Relaxed crystal structures

U2Pt2Sn (P42/mnm), no spin, relaxed in r2SCAN:
{"group": "P4_2/mnm", "cell": {"a": 7.281, "c": 7.826}, "sites": [["U", "4f", 0.1177, 0.1177, 0], ["U", "4g", 0.2981, 0.7019, 0], ["Pt", "8j", 0.3612, 0.3612, 0.1826], ["Sn", "4d", 0, 0.5, 0.25]]}

Th2Pd2Sn (P4/mbm), relaxed in PBEsol:
{"group": "P4/mbm", "cell": {"a": 7.756, "c": 3.856}, "sites": [["Th", "4g", 0.1762, 0.6762, 0], ["Pd", "4h", 0.373, 0.873, 0.5], ["Sn", "2b", 0, 0, 0.5]]}

Th2Pd2Sn (Cmmm), relaxed in PBEsol:
{"group": "Cmmm", "cell": {"a": 4.413, "b": 14.521, "c": 3.64}, "sites": [["Th", "4j", 0, 0.3681, 0.5], ["Pd", "4i", 0, 0.1925, 0], ["Sn", "2a", 0, 0, 0]]}
